Relaxed structures from a DFT study of these cases:
- the reaction Mg* + Cl* + H2(g) → MgH* + HCl(g) at a top Mg atom (originally bonded to 5 Cl) on MgCl2(10-14)
- the reaction MgH* + Cl* → Mg vacancy + MgHCl(g) at a top Mg atom (originally bonded to 5 Cl) on MgCl2(10-14)
- the reaction Mg* + 2 Cl* → Mg vacancy + MgCl2(g) at a top Mg atom (originally bonded to 5 Cl) on MgCl2(10-14)
- the reaction Mg* + 2 Cl* + H2(g) → Mg vacancy + MgHCl(g) + HCl(g) at a top Mg atom (originally bonded to 5 Cl) on MgCl2(10-14)
- the etch reaction MgCl2(s) + H2(g) → MgHCl(g) + HCl(g) of bulk MgCl2 (R-3m)
- a top Mg atom (originally bonded to 5 Cl) carrying 1 H (the surface has 1 Cl fewer) on MgCl2(10-14)

They can include metastable forms and reference structures, such as a clean host or a free molecule. Learned potentials proposed many of the starting structures, and made any amorphous part.

A slab (47 Cl, 1 H and 24 Mg atoms), relaxed in r2SCAN+rVV10 with the first 18 atoms held:
72
Lattice="13.0282 0 0 -5.1109 11.9838 0 0 0 27.5" pbc="T T F"
Cl 9.892 1.832 6.002
Cl 6.869 3.83 6.003
Cl 3.846 5.826 6.003
Cl 0.823 7.823 6.002
Cl -2.2 9.82 6
Cl 7.805 11.818 6
Cl 5.068 1.102 6.438
Cl 2.045 3.099 6.439
Cl -0.978 5.096 6.438
Cl 9.027 7.093 6.437
Cl 6.004 9.091 6.437
Cl 2.981 11.088 6.437
Mg 7.574 1.609 6.532
Mg 4.551 3.606 6.533
Mg 1.528 5.603 6.533
Mg -1.496 7.6 6.531
Mg 8.51 9.597 6.531
Mg 5.486 11.595 6.531
Mg 4.956 0.928 8.922
Mg 1.932 2.93 8.923
Mg -1.079 4.936 8.917
Mg 8.92 6.939 8.916
Mg 5.892 8.92 8.922
Mg 2.866 10.913 8.921
Cl 2.501 0.506 8.982
Cl 7.426 1.381 8.958
Cl -0.518 2.512 8.982
Cl 4.406 3.379 8.962
Cl 9.502 4.524 8.966
Cl 1.392 5.384 8.956
Cl 6.471 6.504 8.98
Cl -1.635 7.391 8.955
Cl 3.442 8.493 8.982
Cl 8.366 9.386 8.956
Cl 0.416 10.487 8.977
Cl 5.336 11.372 8.958
Cl 4.892 0.829 11.442
Cl 9.961 2 11.425
Cl 1.872 2.835 11.445
Cl 6.997 3.958 11.425
Cl -1.127 4.855 11.435
Cl 8.863 6.86 11.434
Cl 5.83 8.825 11.443
Cl 2.801 10.817 11.443
Cl 7.867 11.952 11.449
Mg 2.428 0.411 11.501
Mg -0.584 2.422 11.509
Mg 9.459 4.456 11.481
Cl 3.947 5.932 11.452
Mg 6.415 6.403 11.508
Cl 0.912 7.937 11.457
Mg 3.386 8.388 11.507
Cl -2.128 9.944 11.455
Mg 0.348 10.386 11.494
Mg 9.642 1.802 13.827
Mg 6.941 3.6 13.83
Mg 3.846 5.652 13.869
Mg 0.781 7.702 13.878
Mg -2.304 9.731 13.876
Mg 7.641 11.754 13.868
Cl 2.298 0.238 13.98
Cl -0.735 2.239 13.973
Cl 9.372 4.329 13.973
Cl 6.308 6.191 13.974
Cl 3.275 8.203 13.981
Cl 0.239 10.222 13.975
H 7.788 1.939 14.119
Cl 4.616 3.407 14.373
Cl 1.514 5.464 14.391
Cl -1.556 7.508 14.397
Cl 8.378 9.534 14.39
Cl 5.274 11.579 14.372

A slab (47 Cl, 1 H and 24 Mg atoms), relaxed in r2SCAN+rVV10 with the first 18 atoms held:
72
Lattice="13.0282 0 0 -5.1109 11.9838 0 0 0 27.5" pbc="T T F"
Cl 9.892 1.832 6.002
Cl 6.869 3.83 6.003
Cl 3.846 5.826 6.003
Cl 0.823 7.823 6.002
Cl -2.2 9.82 6
Cl 7.805 11.818 6
Cl 5.068 1.102 6.438
Cl 2.045 3.099 6.439
Cl -0.978 5.096 6.438
Cl 9.027 7.093 6.437
Cl 6.004 9.091 6.437
Cl 2.981 11.088 6.437
Mg 7.574 1.609 6.532
Mg 4.551 3.606 6.533
Mg 1.528 5.603 6.533
Mg -1.496 7.6 6.531
Mg 8.51 9.597 6.531
Mg 5.486 11.595 6.531
Mg 4.954 0.941 8.919
Mg 1.917 2.933 8.927
Mg -1.075 4.95 8.921
Mg 8.924 6.91 8.926
Mg 5.9 8.922 8.918
Mg 2.866 10.915 8.913
Cl 2.494 0.519 8.957
Cl 7.439 1.388 8.962
Cl -0.56 2.526 9.007
Cl 4.401 3.387 8.957
Cl 9.522 4.472 9.006
Cl 1.39 5.388 8.953
Cl 6.477 6.494 8.957
Cl -1.639 7.389 8.952
Cl 3.449 8.496 8.963
Cl 8.367 9.374 8.955
Cl 0.413 10.502 8.964
Cl 5.337 11.384 8.961
Cl 12.957 0.024 11.405
Cl 4.879 0.847 11.425
Cl 1.847 2.853 11.431
Cl 7.028 3.94 11.405
Cl -1.101 4.91 11.444
Cl 3.95 5.946 11.428
Cl 8.879 6.814 11.431
Cl 0.914 7.961 11.432
Cl 5.844 8.816 11.425
Cl -2.13 9.964 11.429
Cl 2.809 10.827 11.421
Mg 2.419 0.438 11.468
Mg -0.658 2.479 11.524
Mg 9.517 4.363 11.524
Mg 6.433 6.393 11.469
Mg 3.392 8.403 11.482
Mg 0.35 10.413 11.482
H 10.287 2.428 11.764
Mg 9.88 1.812 13.595
Mg 6.82 3.726 13.816
Mg 3.788 5.713 13.847
Mg -2.282 9.725 13.848
Mg 7.73 11.734 13.816
Cl 2.315 0.247 13.946
Cl 6.297 6.221 13.946
Mg 0.755 7.721 13.853
Cl -0.671 2.256 13.991
Cl 9.316 4.265 13.991
Cl 3.268 8.221 13.961
Cl 0.232 10.229 13.961
Cl 7.556 1.48 14.086
Cl 5.375 11.528 14.085
Cl 4.508 3.491 14.369
Cl 1.465 5.497 14.369
Cl -1.57 7.504 14.37
Cl 8.42 9.515 14.37

A slab (47 Cl, 1 H and 24 Mg atoms), relaxed in r2SCAN+rVV10 with the first 18 atoms held:
72
Lattice="13.0282 0 0 -5.1109 11.9838 0 0 0 27.5" pbc="T T F"
Cl 9.892 1.832 6.002
Cl 6.869 3.83 6.003
Cl 3.846 5.826 6.003
Cl 0.823 7.823 6.002
Cl -2.2 9.82 6
Cl 7.805 11.818 6
Cl 5.068 1.102 6.438
Cl 2.045 3.099 6.439
Cl -0.978 5.096 6.438
Cl 9.027 7.093 6.437
Cl 6.004 9.091 6.437
Cl 2.981 11.088 6.437
Mg 7.574 1.609 6.532
Mg 4.551 3.606 6.533
Mg 1.528 5.603 6.533
Mg -1.496 7.6 6.531
Mg 8.51 9.597 6.531
Mg 5.486 11.595 6.531
Mg 4.96 0.94 8.916
Cl -0.502 2.514 8.931
Mg 1.941 2.944 8.907
Mg -1.098 4.932 8.915
Cl 1.389 5.395 8.949
Mg 8.919 6.909 8.939
Mg 5.893 8.917 8.923
Mg 2.869 10.925 8.921
Cl 2.512 0.515 8.966
Cl 7.428 1.391 8.958
Cl 4.417 3.392 8.958
Cl 9.484 4.508 9.012
Cl 6.462 6.494 8.996
Cl -1.646 7.389 8.957
Cl 3.437 8.502 8.985
Cl 8.362 9.364 8.964
Cl 0.414 10.5 8.973
Cl 5.342 11.363 8.955
Cl 10.027 1.905 11.349
Cl 4.893 0.849 11.443
Mg -0.57 2.429 11.433
Cl 1.888 2.854 11.408
Cl -1.111 4.853 11.411
Cl -2.138 9.967 11.448
Cl 2.791 10.838 11.443
Cl 7.892 11.967 11.438
Mg 2.431 0.433 11.481
Cl 6.94 3.939 11.507
Cl 3.918 5.968 11.471
Mg 6.404 6.407 11.509
Cl 8.845 6.798 11.489
Cl 0.89 7.965 11.461
Mg 3.371 8.425 11.5
Cl 5.826 8.824 11.456
Mg 0.338 10.406 11.483
Mg 9.479 4.362 11.597
H 9.507 3.938 13.404
Mg 9.885 2.103 13.791
Cl -0.62 2.379 13.917
Mg 6.516 3.761 13.857
Mg 3.657 5.786 13.878
Mg 0.675 7.793 13.881
Mg -2.357 9.783 13.867
Mg 7.661 11.839 13.863
Cl 2.304 0.284 13.971
Cl 6.251 6.189 14.032
Cl 3.238 8.258 13.985
Cl 0.205 10.264 13.978
Cl 4.238 3.511 14.336
Cl 1.354 5.584 14.45
Cl -1.656 7.565 14.385
Cl 8.338 9.6 14.387
Cl 5.334 11.776 14.359
Cl 7.691 2.015 14.832

A slab (47 Cl, 1 H and 24 Mg atoms), relaxed in r2SCAN+rVV10 with the first 18 atoms held:
72
Lattice="13.0282 0 0 -5.1109 11.9838 0 0 0 27.5" pbc="T T F"
Cl 9.892 1.832 6.002
Cl 6.869 3.83 6.003
Cl 3.846 5.826 6.003
Cl 0.823 7.823 6.002
Cl -2.2 9.82 6
Cl 7.805 11.818 6
Cl 5.068 1.102 6.438
Cl 2.045 3.099 6.439
Cl -0.978 5.096 6.438
Cl 9.027 7.093 6.437
Cl 6.004 9.091 6.437
Cl 2.981 11.088 6.437
Mg 7.574 1.609 6.532
Mg 4.551 3.606 6.533
Mg 1.528 5.603 6.533
Mg -1.496 7.6 6.531
Mg 8.51 9.597 6.531
Mg 5.486 11.595 6.531
Mg 4.954 0.932 8.924
Mg 1.918 2.928 8.94
Cl 9.489 4.524 8.931
Mg -1.081 4.923 8.917
Mg 8.925 6.939 8.908
Mg 5.899 8.928 8.915
Mg 2.876 10.923 8.921
Cl 2.502 0.504 8.995
Cl 7.419 1.386 8.956
Cl -0.512 2.504 9.013
Cl 4.395 3.378 8.966
Cl 1.392 5.383 8.96
Cl 6.468 6.512 8.969
Cl -1.63 7.391 8.951
Cl 3.449 8.498 8.977
Cl 8.369 9.39 8.955
Cl 0.424 10.494 8.987
Cl 5.346 11.375 8.957
Cl 9.907 1.985 11.348
Cl 6.973 3.97 11.44
Mg 9.438 4.426 11.434
Cl -1.15 4.875 11.414
Cl 8.866 6.853 11.41
Cl 5.844 8.835 11.444
Cl 2.827 10.82 11.444
Mg 2.444 0.417 11.505
Cl 4.894 0.835 11.458
Cl 1.846 2.816 11.488
Cl 3.959 5.946 11.452
Mg 6.426 6.408 11.486
Cl 0.931 7.943 11.465
Mg 3.396 8.395 11.49
Cl -2.094 9.942 11.469
Mg 0.382 10.403 11.499
Cl 7.881 11.926 11.495
Mg -0.643 2.436 11.595
H 11.987 2.272 13.407
Mg 10.136 1.922 13.787
Mg 7.869 11.467 13.844
Mg 6.939 3.711 13.864
Cl 9.409 4.356 13.921
Mg 3.872 5.676 13.871
Mg 0.852 7.687 13.887
Mg -2.169 9.635 13.878
Cl 2.295 0.189 14.028
Cl 6.334 6.234 13.973
Cl 3.317 8.221 13.981
Cl 0.277 10.221 13.986
Cl 8.54 9.276 14.337
Cl 7.79 1.543 14.359
Cl 4.616 3.457 14.39
Cl 1.557 5.454 14.395
Cl -1.446 7.44 14.449
Cl 5.784 11.835 14.792

A molecule (1 Cl, 1 H and 1 Mg atoms), relaxed in r2SCAN+rVV10:
3
pbc="F F F"
Mg 0.159 -0.014 0.049
H 1.761 -0.157 0.551
Cl -1.92 0.171 -0.6
